Relaxed structures: MgS/MgSe on MgS0.5Se0.5(110)

Each layer is strained to the substrate's lattice, and an alloy is one quasirandom cell.

Bulk MgS, strained in its (110) plane (MgS), relaxed in r2SCAN+rVV10:
{"group": "Imm2", "cell": {"a": 3.913, "b": 4.094, "c": 5.79}, "sites": [["Mg", "2b", 0, 0.5, 0.2535], ["S", "2a", 0, 0, 0.4965]]}

A superlattice of the two layers (16 Mg, 8 S and 8 Se atoms), relaxed in r2SCAN:
32
Lattice="4.0941 0 0 0 5.79 0 0 0 32.8537" pbc="T T T"
S 2.047 4.343 0.97
Mg 0 5.728 0.994
S 0 1.443 2.933
Mg 2.047 2.844 2.921
S 2.047 4.337 4.881
Mg 0 5.744 4.891
S 0 1.446 6.849
Mg 2.047 2.852 6.844
S 2.047 4.341 8.803
Mg 0 5.747 8.808
S 0 1.442 10.771
Mg 2.047 2.849 10.761
S 2.047 4.338 12.719
Mg 0 5.739 12.732
S 0 1.448 14.682
Mg 2.047 2.833 14.658
Mg 0 0.069 16.709
Se 2.047 4.338 16.735
Se 0 1.443 18.873
Mg 2.047 2.954 18.886
Mg 0 0.054 21.025
Se 2.047 4.338 21.035
Se 0 1.44 23.176
Mg 2.047 2.946 23.181
Mg 0 0.051 25.325
Se 2.047 4.335 25.33
Se 0 1.443 27.471
Mg 2.047 2.949 27.481
Mg 0 0.059 29.62
Se 2.047 4.338 29.632
Se 0 1.443 31.771
Mg 2.047 2.964 31.797
